Relaxed point defects in LiTaO2 (P63/mmc)

Each is one defect in a periodic cell, named by the atoms that it adds and removes. Nearby atoms may have rearranged, and its site needn't be the most stable one. Unless it was free, the lattice is the bulk crystal's, which may come from another functional.

Ta in place of one Li atom (Li23O48Ta25, charge -3, atomic moments summing to 0.8 μB), relaxed in r2SCAN:
96
Lattice="8.6721 5.0069 0 0 10.0137 0 0 0 10.4801" pbc="T T T"
Li 4.272 2.519 0.035
Li 1.469 2.595 0.027
Li 2.87 5.016 0.008
Li 5.632 5.015 0.018
Li 4.342 7.517 0.026
Li 7.211 7.615 0.031
Li 5.781 9.976 0.027
Li 8.647 10.088 0.021
Li 1.47 7.404 0.069
Ta 0.003 9.791 0.09
Li 3.017 9.996 0.053
O 8.36 12.849 0.764
O 1.485 0.948 1.238
O 1.49 5.821 1.25
O 7.251 6.013 1.173
O 5.734 3.317 1.267
O 0.013 3.378 1.283
O 2.907 3.369 1.273
O 4.34 5.862 1.267
O 2.953 8.37 1.29
O 5.781 8.359 1.282
O 7.152 10.764 1.291
O 4.347 10.868 1.295
Ta 7.44 14.146 2.369
Ta 8.666 11.77 2.545
Ta 0.026 1.716 2.647
Ta 2.918 1.713 2.644
Ta 1.458 4.203 2.628
Ta 4.375 4.19 2.647
Ta 2.905 6.702 2.624
Ta 5.802 6.658 2.623
Ta 7.237 9.187 2.646
Ta 1.469 9.252 2.64
Ta 4.361 9.191 2.651
Ta 5.791 11.705 2.661
O 1.459 5.874 3.945
O 1.461 0.908 4.013
O 0.012 3.369 3.994
O 2.884 3.372 3.993
O 7.251 5.839 3.951
O 4.348 5.857 3.979
O 2.943 8.326 3.997
O 5.798 8.339 3.997
O 0.037 8.388 3.988
O 4.332 10.85 3.999
O 7.242 10.867 3.968
O 5.669 3.285 4.05
Li 5.845 4.942 5.146
Li 1.451 2.506 5.229
Li 0.005 5.018 5.174
Li 2.908 5.015 5.204
Li 1.367 7.493 5.244
Li 4.336 7.495 5.217
Li 7.22 7.468 5.232
Li 2.873 10.001 5.216
Li 5.795 10.018 5.219
Li 4.344 12.52 5.228
Li 7.268 12.535 5.185
Li 8.643 14.994 5.224
O 0.004 6.5 6.412
O 1.456 4.123 6.497
O 4.345 4.163 6.51
O 2.904 6.661 6.491
O 5.792 6.654 6.521
O 7.227 9.124 6.497
O 4.335 9.16 6.506
O 2.894 11.665 6.513
O 5.779 11.667 6.499
O 0.003 1.642 6.558
O 1.422 9.181 6.592
O 7.272 14.201 6.605
Ta 2.894 3.33 7.841
Ta 1.435 5.832 7.8
Ta 4.333 5.829 7.843
Ta 5.787 8.333 7.845
Ta 4.343 10.833 7.838
Ta 7.243 10.836 7.804
Ta 0.006 3.328 7.856
Ta 7.223 5.839 7.918
Ta 2.895 8.322 7.862
Ta 1.476 10.848 7.892
Ta 5.782 13.335 7.855
Ta 0.004 8.422 8.077
O 0.023 6.588 9.123
O 1.448 4.171 9.174
O 4.29 4.159 9.187
O 2.9 6.647 9.182
O 5.76 6.687 9.204
O 4.383 9.162 9.191
O 7.238 9.176 9.184
O 5.752 11.635 9.167
O 2.921 11.692 9.204
O 0.029 1.713 9.264
O 6.953 4.173 9.328
O 1.696 9.193 9.311
Li 6.87 12.367 10.452

Ta in place of one O atom (Li24O47Ta25, charge +1), loosely relaxed in r2SCAN:
96
Lattice="8.6721 5.0069 0 0 10.0137 0 0 0 10.4801" pbc="T T T"
Li 4.326 2.503 0.001
Li 2.884 4.997 0.001
Li 1.441 7.517 0.002
Li 4.349 7.505 0.003
Li 5.789 10.004 0.004
Li 7.231 12.528 0.002
O 0.004 3.344 1.293
O 2.898 3.34 1.287
O 1.45 5.833 1.285
O 4.35 5.847 1.286
O 7.228 5.84 1.295
O 0.005 8.345 1.289
O 5.785 8.346 1.291
O 2.887 8.35 1.286
O 1.453 10.846 1.294
O 7.232 10.839 1.286
O 4.333 10.854 1.286
O 5.795 13.358 1.285
Ta 0.005 1.672 2.588
Ta 1.462 4.176 2.618
Ta 4.358 4.181 2.605
Ta 0.006 6.661 2.607
Ta 2.897 6.677 2.606
Ta 5.779 6.682 2.622
Ta 1.452 9.168 2.62
Ta 4.327 9.187 2.608
Ta 7.224 9.183 2.621
Ta 2.905 11.69 2.618
Ta 5.788 11.685 2.606
Ta 7.233 14.175 2.62
O 2.951 3.371 3.925
O 0.007 8.283 3.928
O 5.732 8.378 3.931
O 1.423 0.854 4
O 0.008 3.307 4.003
O 1.46 5.837 3.951
O 4.34 5.852 3.953
O 7.262 5.858 4.005
O 2.886 8.34 3.954
O 7.223 10.844 3.953
O 4.341 10.861 3.951
O 5.795 13.347 3.952
Li 0 4.988 5.266
Li 5.79 5.015 5.266
Li 2.978 5.134 5.259
Li 1.507 7.374 5.26
Li 4.18 7.523 5.262
Li 2.874 10.019 5.271
Li 5.692 10.132 5.26
Li 7.158 12.368 5.263
Li 4.49 12.528 5.26
Li 2.115 2.889 5.393
Li 6.565 7.883 5.406
Li 8.656 14.249 5.403
Ta 0.01 1.667 5.674
O 4.334 4.171 6.545
O 1.512 4.258 6.523
O 5.662 6.69 6.528
O 1.484 9.069 6.526
O 4.331 9.177 6.547
O 7.15 9.268 6.528
O 3.001 11.696 6.524
O 8.667 11.678 6.546
O 7.18 14.076 6.526
O 2.887 6.673 6.554
O 5.778 11.681 6.554
Ta 7.208 5.832 7.806
Ta 8.665 8.36 7.809
Ta 1.458 10.835 7.81
Ta 2.912 3.35 7.898
Ta 1.451 5.838 7.894
Ta 4.328 5.846 7.895
Ta 2.882 8.335 7.897
Ta 5.748 8.36 7.899
Ta 7.212 10.846 7.896
Ta 4.337 10.854 7.896
Ta 5.782 13.342 7.896
Ta 8.667 13.318 7.9
O 8.67 6.673 9.133
O 2.901 1.704 9.207
O 1.48 4.159 9.207
O 4.351 4.181 9.226
O 2.887 6.671 9.233
O 5.769 6.71 9.208
O 1.416 9.145 9.208
O 4.315 9.186 9.228
O 7.186 9.167 9.208
O 5.778 11.682 9.233
O 8.669 11.657 9.227
O 7.251 14.157 9.209
Li 1.444 2.501 10.445
Li 8.671 5.009 10.446
Li 7.229 7.507 10.444
Li 5.804 5.021 10.459
Li 2.872 10.023 10.461
Li 8.671 9.989 10.461

Ta in place of one O atom (Li24O47Ta25, charge -1, atomic moments summing to 1.5 μB), loosely relaxed in r2SCAN:
96
Lattice="8.6721 5.0069 0 0 10.0137 0 0 0 10.4801" pbc="T T T"
O 1.441 0.836 1.263
O 2.894 3.345 1.276
O 5.78 3.339 1.276
O 1.443 5.84 1.275
O 4.333 5.847 1.274
O 7.217 5.84 1.256
O 2.873 8.351 1.275
O 5.763 8.354 1.269
O 8.667 8.351 1.258
O 7.219 10.845 1.274
O 4.321 10.859 1.274
O 8.667 13.342 1.275
Ta 2.885 1.679 2.604
Ta 1.446 4.175 2.599
Ta 4.341 4.179 2.602
Ta 7.223 4.17 2.597
Ta 2.884 6.677 2.601
Ta 5.772 6.68 2.592
Ta 8.663 6.678 2.566
Ta 1.432 9.178 2.604
Ta 4.313 9.192 2.593
Ta 7.216 9.184 2.593
Ta 5.774 11.685 2.6
Ta 8.668 11.671 2.601
O 1.416 0.851 3.94
O 2.918 3.362 3.927
O 1.446 5.838 3.942
O 7.21 5.839 3.92
O 4.332 5.854 3.941
O 2.875 8.345 3.941
O 5.725 8.375 3.901
O 8.664 8.35 3.921
O 7.212 10.844 3.94
O 4.326 10.859 3.941
O 5.784 13.349 3.942
O 8.663 13.31 3.923
Li 0.012 4.945 5.286
Li 5.834 5.024 5.288
Li 2.973 5.106 5.28
Li 1.506 7.375 5.282
Li 4.175 7.517 5.272
Li 2.827 10.052 5.272
Li 5.693 10.157 5.273
Li 7.178 12.393 5.28
Li 4.473 12.536 5.283
Li 2.05 2.827 5.438
Li 6.506 7.944 5.415
Li 0.034 9.293 5.438
Ta 8.55 6.711 5.625
O 4.35 4.17 6.54
O 1.544 4.283 6.528
O 0.01 6.671 6.54
O 2.906 6.671 6.539
O 5.68 6.684 6.508
O 1.515 9.036 6.516
O 4.359 9.168 6.531
O 7.166 9.279 6.51
O 3.049 11.699 6.516
O 5.794 11.678 6.54
O 7.184 14.053 6.529
Ta 1.423 0.854 7.715
Ta 0.036 3.339 7.816
Ta 7.24 5.812 7.838
Ta 2.921 3.347 7.902
Ta 1.468 5.848 7.899
Ta 4.346 5.842 7.894
Ta 0.01 8.318 7.904
Ta 2.901 8.338 7.892
Ta 5.784 8.346 7.9
Ta 4.35 10.847 7.892
Ta 7.234 10.843 7.895
Ta 5.787 13.331 7.9
O 0.022 1.661 9.139
O 2.924 1.693 9.212
O 1.508 4.184 9.236
O 4.364 4.181 9.245
O 0.009 6.65 9.244
O 2.907 6.679 9.247
O 5.767 6.711 9.234
O 1.443 9.144 9.211
O 4.332 9.184 9.232
O 7.195 9.175 9.229
O 5.789 11.67 9.248
O 7.251 14.126 9.241
Li 1.46 2.494 10.392
Li 0.008 4.961 10.419
Li 5.822 5.023 10.421
Li 7.232 7.511 10.403
Li 0.019 10.007 10.394
Li 2.845 10.042 10.4
Li 4.334 2.503 10.458
Li 2.903 5.006 10.462
Li 1.446 7.513 10.457
Li 4.339 7.517 10.459
Li 5.779 10.008 10.458
Li 7.234 12.507 10.462

Ta in place of one O atom (Li24O47Ta25, charge -3, atomic moments summing to 1.5 μB), loosely relaxed in r2SCAN:
96
Lattice="8.6721 5.0069 0 0 10.0137 0 0 0 10.4801" pbc="T T T"
O 1.442 0.836 1.24
O 7.22 5.841 1.243
O 8.669 8.349 1.243
O 2.904 3.349 1.269
O 5.784 3.338 1.277
O 1.446 5.838 1.276
O 4.335 5.845 1.276
O 2.882 8.342 1.273
O 5.763 8.354 1.271
O 7.222 10.846 1.276
O 4.333 10.855 1.273
O 8.668 13.334 1.269
Ta 2.893 1.673 2.59
Ta 1.451 4.171 2.591
Ta 4.345 4.178 2.602
Ta 0 6.663 2.602
Ta 2.891 6.673 2.604
Ta 5.779 6.678 2.59
Ta 8.668 6.676 2.564
Ta 1.442 9.176 2.59
Ta 4.326 9.186 2.6
Ta 7.222 9.18 2.59
Ta 5.783 11.681 2.604
Ta 7.232 14.184 2.591
O 2.918 3.357 3.923
O 1.447 5.838 3.942
O 7.209 5.832 3.903
O 4.336 5.85 3.942
O 2.882 8.343 3.942
O 5.75 8.361 3.918
O 8.671 8.363 3.903
O 1.459 10.84 3.909
O 7.218 10.842 3.943
O 4.332 10.854 3.943
O 8.668 13.317 3.922
O 5.785 13.35 3.941
Li 0.004 4.892 5.298
Li 2.985 5.114 5.303
Li 5.884 5.062 5.299
Li 1.499 7.367 5.306
Li 4.188 7.527 5.299
Li 2.809 10.061 5.292
Li 5.691 10.137 5.301
Li 7.179 12.384 5.301
Li 4.484 12.545 5.306
Li 2.078 2.861 5.473
Li 6.577 7.888 5.474
Li 0.008 9.284 5.472
Ta 8.66 6.681 5.576
O 4.338 4.169 6.543
O 1.568 4.323 6.515
O 0.004 6.676 6.542
O 2.896 6.678 6.541
O 5.596 6.7 6.516
O 1.517 9.007 6.514
O 4.339 9.179 6.534
O 7.114 9.327 6.516
O 3.077 11.708 6.514
O 5.784 11.678 6.541
O 7.157 14.005 6.515
Ta 1.404 0.859 7.717
Ta 0.002 3.291 7.725
Ta 7.269 5.863 7.725
Ta 2.908 3.346 7.915
Ta 1.455 5.847 7.907
Ta 4.332 5.843 7.909
Ta 0.002 8.326 7.915
Ta 2.893 8.34 7.908
Ta 5.765 8.355 7.917
Ta 4.342 10.849 7.908
Ta 7.225 10.851 7.909
Ta 5.782 13.341 7.908
O 0.003 1.667 9.109
O 2.927 1.701 9.244
O 1.495 4.187 9.245
O 1.436 9.132 9.244
O 7.239 14.136 9.245
O 4.356 4.181 9.267
O 0.003 6.654 9.267
O 2.894 6.679 9.277
O 5.741 6.71 9.251
O 4.317 9.191 9.27
O 7.177 9.198 9.252
O 5.782 11.679 9.277
Li 0.006 0.005 10.351
Li 1.444 2.496 10.351
Li 0.004 4.933 10.381
Li 5.846 5.04 10.381
Li 7.231 7.509 10.351
Li 2.822 10.054 10.375
Li 4.334 2.506 10.452
Li 2.901 5.004 10.454
Li 1.442 7.512 10.452
Li 4.334 7.521 10.455
Li 5.772 10.011 10.455
Li 7.235 12.51 10.454

Ta in place of one O atom (Li24O47Ta25, charge +2, atomic moments summing to 2.3 μB), loosely relaxed in r2SCAN:
96
Lattice="8.6721 5.0069 0 0 10.0137 0 0 0 10.4801" pbc="T T T"
Li -0.001 4.993 0.001
Li 2.891 5.007 0.011
Li 5.794 5.013 0
Li 1.446 7.508 0.012
Li 4.336 7.506 0.011
Li 2.881 10.017 0.003
Li 5.783 10.015 0.011
Li 4.338 12.517 0.011
Li 7.225 12.516 0.012
O 0.002 3.347 1.268
O 2.9 3.343 1.277
O 1.449 5.833 1.282
O 4.344 5.847 1.282
O 7.22 5.836 1.27
O 0.001 8.337 1.28
O 2.883 8.347 1.283
O 5.775 8.349 1.277
O 1.456 10.843 1.27
O 7.227 10.841 1.281
O 4.332 10.855 1.282
O 5.793 13.355 1.283
Ta 0.004 1.669 2.548
Ta 2.903 1.678 2.608
Ta 1.461 4.175 2.608
Ta 4.358 4.182 2.603
Ta 0.004 6.656 2.604
Ta 2.895 6.675 2.607
Ta 5.775 6.685 2.609
Ta 1.446 9.167 2.611
Ta 4.323 9.189 2.603
Ta 7.218 9.183 2.607
Ta 5.786 11.681 2.607
Ta 7.234 14.175 2.612
O 2.946 3.367 3.917
O 0.004 8.286 3.921
O 5.729 8.377 3.92
O 1.411 0.86 3.976
O 1.455 5.829 3.953
O 4.345 5.854 3.953
O 7.267 5.873 3.979
O 2.879 8.345 3.953
O 8.671 8.301 3.971
O 7.222 10.836 3.952
O 4.331 10.861 3.952
O 5.798 13.351 3.954
Li 2.974 5.149 5.248
Li 1.52 7.377 5.248
Li 5.703 10.134 5.248
Li 4.495 12.516 5.247
Li 0.001 5.01 5.259
Li 5.777 5.003 5.26
Li 4.188 7.516 5.25
Li 2.903 10.004 5.26
Li 7.148 12.371 5.251
Li 2.159 2.928 5.419
Li 6.542 7.899 5.404
Li 8.655 14.204 5.421
Ta 0.02 1.663 5.462
O 1.475 4.23 6.548
O 4.317 4.161 6.549
O 2.889 6.675 6.549
O 5.715 6.678 6.545
O 7.19 9.229 6.546
O 2.954 11.68 6.549
O 5.779 11.679 6.549
O 8.67 11.698 6.55
O 7.187 14.122 6.549
O 1.478 9.117 6.551
O 4.345 9.17 6.551
Ta 2.896 3.343 7.91
Ta 1.444 5.846 7.896
Ta 4.325 5.839 7.894
Ta 7.21 5.836 7.861
Ta 2.895 8.337 7.897
Ta 5.765 8.35 7.904
Ta 8.664 8.355 7.865
Ta 1.457 10.836 7.866
Ta 4.341 10.843 7.896
Ta 7.22 10.854 7.895
Ta 5.774 13.344 7.896
Ta 8.666 13.337 7.909
O 2.889 1.675 9.219
O 1.45 4.164 9.219
O 4.339 4.172 9.224
O 2.889 6.672 9.229
O 5.783 6.68 9.216
O 8.669 6.673 9.184
O 1.436 9.172 9.219
O 4.334 9.178 9.222
O 7.22 9.172 9.217
O 5.78 11.681 9.229
O 8.671 11.676 9.225
O 7.234 14.183 9.217
Li 1.452 2.507 10.469
Li 7.22 7.512 10.466
Li 8.669 15.011 10.469

Ta in place of one O atom (Li24O47Ta25, charge -2, atomic moments summing to 2.2 μB), loosely relaxed in r2SCAN:
96
Lattice="8.6721 5.0069 0 0 10.0137 0 0 0 10.4801" pbc="T T T"
O 7.218 5.839 1.247
O 8.669 8.352 1.248
O 1.448 10.846 1.245
O 2.902 3.347 1.273
O 1.446 5.839 1.276
O 4.333 5.846 1.276
O 2.882 8.342 1.275
O 5.764 8.354 1.272
O 7.22 10.848 1.275
O 4.333 10.856 1.275
O 8.669 13.336 1.273
O 5.783 13.351 1.277
Ta 8.671 6.675 2.547
Ta 2.893 1.672 2.591
Ta 1.449 4.175 2.592
Ta 4.346 4.181 2.602
Ta 2.89 6.675 2.604
Ta 5.775 6.679 2.591
Ta 1.443 9.176 2.591
Ta 4.321 9.188 2.599
Ta 7.22 9.183 2.591
Ta 5.78 11.682 2.604
Ta 8.67 11.668 2.601
Ta 7.227 14.182 2.592
O 1.443 0.835 3.899
O 2.92 3.358 3.919
O 1.448 5.836 3.942
O 7.22 5.841 3.896
O 4.336 5.852 3.943
O 2.879 8.344 3.941
O 8.668 8.35 3.895
O 5.745 8.365 3.915
O 7.217 10.842 3.943
O 4.33 10.857 3.941
O 8.668 13.314 3.918
O 5.787 13.35 3.942
Li 0.002 4.915 5.293
Li 2.977 5.111 5.295
Li 5.861 5.051 5.294
Li 1.499 7.37 5.298
Li 4.187 7.523 5.292
Li 2.817 10.056 5.288
Li 5.693 10.139 5.293
Li 7.178 12.391 5.295
Li 4.481 12.543 5.298
Li 2.082 2.857 5.459
Li 6.572 7.892 5.46
Li 0.015 9.281 5.458
Ta 8.659 6.682 5.576
O 4.338 4.169 6.54
O 1.545 4.299 6.519
O 0.004 6.676 6.539
O 2.895 6.675 6.543
O 5.625 6.692 6.521
O 1.513 9.029 6.519
O 4.342 9.177 6.534
O 7.134 9.308 6.522
O 3.055 11.701 6.519
O 5.785 11.681 6.543
O 7.167 14.038 6.519
Ta 1.424 0.847 7.756
Ta 0.001 3.315 7.766
Ta 7.247 5.852 7.767
Ta 2.907 3.345 7.911
Ta 1.456 5.843 7.903
Ta 4.331 5.844 7.904
Ta 0.002 8.327 7.911
Ta 2.896 8.337 7.903
Ta 5.768 8.352 7.914
Ta 4.345 10.849 7.903
Ta 7.224 10.853 7.904
Ta 5.786 13.341 7.903
O 0.004 1.667 9.123
O 2.932 1.702 9.238
O 1.496 4.186 9.24
O 5.746 6.708 9.245
O 1.438 9.128 9.239
O 7.181 9.195 9.244
O 7.241 14.137 9.241
O 4.359 4.182 9.257
O 0.004 6.651 9.257
O 2.894 6.675 9.261
O 4.318 9.19 9.258
O 5.784 11.681 9.261
Li 1.451 2.499 10.366
Li 0.005 4.946 10.396
Li 5.835 5.033 10.397
Li 7.225 7.513 10.37
Li 0.008 10.011 10.367
Li 2.835 10.047 10.387
Li 4.338 2.509 10.455
Li 2.902 5.003 10.455
Li 1.442 7.506 10.455
Li 4.335 7.519 10.455
Li 5.773 10.011 10.455
Li 7.236 12.51 10.455

Ta in place of one O atom (Li24O47Ta25, charge -4, atomic moments summing to 0.7 μB), loosely relaxed in r2SCAN:
96
Lattice="8.6721 5.0069 0 0 10.0137 0 0 0 10.4801" pbc="T T T"
O 1.444 0.834 1.24
O 7.221 5.84 1.243
O 8.67 8.349 1.242
O 2.912 3.352 1.277
O 1.45 5.838 1.283
O 4.336 5.845 1.283
O 2.89 8.335 1.283
O 5.764 8.354 1.275
O 7.223 10.845 1.282
O 4.343 10.852 1.284
O 5.786 13.348 1.282
O 8.67 13.325 1.277
Ta 2.895 1.673 2.588
Ta 1.454 4.17 2.588
Ta 4.35 4.176 2.608
Ta 0.002 6.661 2.608
Ta 2.893 6.675 2.612
Ta 5.78 6.679 2.591
Ta 8.67 6.677 2.556
Ta 1.444 9.172 2.588
Ta 4.324 9.185 2.604
Ta 7.224 9.177 2.591
Ta 5.783 11.682 2.612
Ta 7.232 14.177 2.589
O 0.008 3.36 3.89
O 2.918 3.355 3.924
O 1.451 5.834 3.946
O 4.34 5.85 3.947
O 7.21 5.822 3.889
O 2.883 8.345 3.948
O 5.752 8.36 3.922
O 1.445 10.846 3.892
O 7.22 10.839 3.947
O 4.331 10.853 3.947
O 5.79 13.349 3.947
O 8.67 13.318 3.924
Li 2.982 5.101 5.318
Li 5.891 5.077 5.306
Li 1.489 7.358 5.323
Li 4.172 7.529 5.317
Li 8.667 9.886 5.304
Li 2.815 10.057 5.28
Li 5.68 10.15 5.318
Li 7.189 12.392 5.316
Li 4.486 12.558 5.324
Li 2.069 2.823 5.475
Li 6.565 7.897 5.49
Li 0.039 9.31 5.475
Ta 8.62 6.703 5.581
O 4.342 4.174 6.536
O 1.566 4.318 6.509
O 0.003 6.67 6.535
O 2.887 6.67 6.543
O 5.557 6.714 6.511
O 1.52 8.98 6.502
O 4.329 9.185 6.533
O 7.082 9.355 6.511
O 3.1 11.719 6.502
O 5.786 11.69 6.543
O 7.16 14.009 6.509
Ta 1.347 0.892 7.573
Ta 7.254 5.859 7.688
Ta 8.67 8.31 7.686
Ta 2.913 3.344 7.931
Ta 1.45 5.842 7.916
Ta 4.323 5.842 7.914
Ta 0.006 8.323 7.93
Ta 2.882 8.349 7.922
Ta 5.748 8.365 7.918
Ta 4.329 10.855 7.922
Ta 7.221 10.86 7.913
Ta 5.782 13.347 7.916
O 8.66 6.683 9.058
O 5.744 6.713 9.249
O 7.176 9.194 9.248
O 1.505 4.201 9.271
O 4.371 4.195 9.289
O -0.001 6.636 9.288
O 2.898 6.668 9.291
O 1.447 9.069 9.301
O 4.32 9.189 9.289
O 2.989 11.738 9.303
O 5.793 11.681 9.291
O 7.233 14.123 9.27
Li 1.458 2.476 10.292
Li 7.238 7.505 10.326
Li 0.031 10.017 10.293
Li 2.801 10.067 10.336
Li 0.009 4.924 10.371
Li 5.856 5.041 10.373
Li 4.352 2.513 10.457
Li 2.909 4.999 10.452
Li 1.446 7.494 10.456
Li 4.331 7.523 10.45
Li 5.768 10.014 10.45
Li 7.244 12.506 10.451

O in place of one Li atom (Li23O49Ta24, charge -1), loosely relaxed in r2SCAN:
96
Lattice="8.6721 5.0069 0 0 10.0137 0 0 0 10.4801" pbc="T T T"
Li 4.348 7.471 0.013
Li 1.389 7.598 -0.001
Li 5.802 10.004 0.008
O 0.718 1.136 0.751
O 1.954 10.515 1.214
O 2.885 3.308 1.273
O 1.429 5.813 1.297
O 4.307 5.818 1.308
O 7.064 5.86 1.338
O 2.905 8.246 1.32
O 0 8.278 1.331
O 5.749 8.333 1.315
O 8.582 8.416 1.297
O 4.403 10.842 1.315
O 7.214 10.836 1.309
O 5.776 13.337 1.284
Ta 1.424 4.14 2.612
Ta 4.32 4.146 2.626
Ta 2.873 6.635 2.647
Ta 8.598 6.674 2.57
Ta 1.445 9.109 2.632
Ta 4.337 9.153 2.646
Ta 7.204 9.171 2.646
Ta 2.926 11.665 2.629
Ta 5.786 11.671 2.641
Ta 8.661 11.658 2.642
Ta 7.217 14.175 2.609
Ta 5.74 6.658 2.658
O 1.425 10.83 3.912
O 2.874 3.314 3.957
O 1.428 5.804 3.973
O 4.307 5.806 3.983
O 7.198 5.807 3.966
O 2.881 8.321 3.986
O 5.763 8.33 3.991
O 8.665 8.336 3.96
O 4.331 10.829 3.984
O 7.216 10.837 3.982
O 5.773 13.34 3.966
O 8.655 13.332 3.966
Li 1.419 2.481 5.203
Li 4.324 2.498 5.238
Li 2.868 4.988 5.233
Li 5.767 4.987 5.23
Li 8.656 5.007 5.209
Li 1.423 7.501 5.247
Li 4.32 7.499 5.246
Li 7.218 7.491 5.224
Li 2.874 10.006 5.235
Li 5.769 10.005 5.244
Li 8.663 10.009 5.228
Li 7.22 12.522 5.237
O 2.871 1.664 6.496
O 1.435 4.188 6.491
O 4.315 4.169 6.498
O 7.208 4.167 6.503
O 2.877 6.671 6.498
O 5.76 6.671 6.494
O 8.655 6.675 6.473
O 1.43 9.18 6.499
O 4.326 9.178 6.497
O 7.204 9.197 6.486
O 5.764 11.683 6.499
O 8.658 11.695 6.51
Ta 1.417 0.838 7.839
Ta 2.873 3.337 7.832
Ta 5.758 3.335 7.837
Ta 4.319 5.839 7.842
Ta 7.208 5.844 7.826
Ta 1.431 5.852 7.844
Ta 2.879 8.34 7.827
Ta 5.768 8.345 7.834
Ta 8.646 8.362 7.799
Ta 4.32 10.85 7.835
Ta 7.208 10.86 7.842
Ta 8.657 13.363 7.852
O 7.177 4.162 9.139
O 8.616 6.751 9.051
O 1.472 9.16 9.132
O 2.873 1.671 9.17
O 1.424 4.181 9.169
O 4.314 4.168 9.179
O 2.882 6.676 9.183
O 5.772 6.674 9.175
O 4.335 9.17 9.178
O 7.213 9.188 9.164
O 5.759 11.679 9.18
O 8.657 11.692 9.189
Li 2.943 9.91 10.289
Li 1.447 2.609 10.366
Li 2.89 5.025 10.478
Li 5.866 4.99 10.468
Li 7.303 7.359 10.451
Li 8.628 10.024 10.479
Li 4.342 12.492 10.478
Li 7.281 12.63 10.474

O in place of one Li atom (Li23O49Ta24, charge -3), loosely relaxed in r2SCAN:
96
Lattice="8.6721 5.0069 0 0 10.0137 0 0 0 10.4801" pbc="T T T"
Li 4.303 2.484 0.002
Li 5.877 5.1 0.003
Li 7.369 12.538 0.012
Li 1.379 2.397 0.051
Li 0.039 5.021 0.063
Li 2.914 4.995 0.062
Li 4.368 7.535 0.064
Li 2.763 10.009 0.052
Li 5.78 10.04 0.061
O 7.315 14.227 0.622
O 1.492 0.864 1.338
O 5.437 3.145 1.327
O 2.849 3.336 1.332
O 0.032 3.393 1.318
O 1.498 5.781 1.331
O 4.336 5.861 1.299
O 0.393 8.076 1.34
O 2.958 8.347 1.318
O 5.757 8.417 1.333
O 4.312 10.816 1.328
O 7.241 10.84 1.294
O 7.191 6.299 1.352
Ta 7.249 4.193 2.398
Ta 0.001 1.703 2.643
Ta 1.475 9.162 2.639
Ta 2.882 1.664 2.676
Ta 1.459 4.171 2.681
Ta 4.333 4.161 2.658
Ta 0.051 6.657 2.667
Ta 2.924 6.667 2.67
Ta 5.791 6.727 2.673
Ta 4.341 9.193 2.68
Ta 7.236 9.216 2.668
Ta 5.769 11.686 2.655
O 1.445 0.835 3.997
O 2.887 3.336 4.03
O 5.759 3.325 3.981
O 0.01 3.359 4.025
O 1.477 5.827 4.037
O 4.346 5.846 4.014
O 7.239 5.891 3.974
O 0.041 8.335 3.966
O 2.912 8.346 4.026
O 5.784 8.382 4.035
O 4.33 10.847 4.029
O 7.234 10.859 4.009
Li 5.839 4.998 5.137
Li 8.648 4.994 5.135
Li 7.247 12.574 5.133
Li 1.443 2.498 5.232
Li 4.336 2.504 5.215
Li 0.012 5.026 5.23
Li 2.914 5.009 5.233
Li 1.466 7.514 5.208
Li 4.354 7.512 5.232
Li 7.24 7.531 5.211
Li 2.881 10.015 5.23
Li 5.791 10.035 5.232
O 7.234 4.177 6.417
O 0.017 1.694 6.495
O 2.884 1.665 6.523
O 1.455 4.181 6.518
O 4.309 4.17 6.491
O 0.021 6.667 6.493
O 2.906 6.673 6.512
O 5.783 6.7 6.492
O 1.474 9.182 6.494
O 4.347 9.183 6.517
O 7.232 9.195 6.513
O 5.765 11.66 6.492
Ta 1.441 0.834 7.85
Ta 5.772 3.334 7.77
Ta 0.008 3.354 7.843
Ta 4.346 5.842 7.837
Ta 7.236 5.85 7.786
Ta 2.904 8.346 7.842
Ta 0.01 8.353 7.787
Ta 7.231 10.86 7.837
Ta 2.886 3.338 7.855
Ta 1.453 5.847 7.85
Ta 5.788 8.352 7.851
Ta 4.332 10.846 7.855
O 7.201 4.162 8.9
O 8.668 6.71 9.128
O 1.472 9.159 9.127
O 2.887 1.666 9.199
O 1.452 4.184 9.198
O 4.353 4.172 9.159
O 0.005 6.695 9.162
O 2.905 6.679 9.191
O 5.801 6.67 9.163
O 4.347 9.177 9.198
O 7.236 9.191 9.189
O 5.79 11.697 9.159
Li 7.312 7.52 10.447
Li 1.502 7.577 10.438
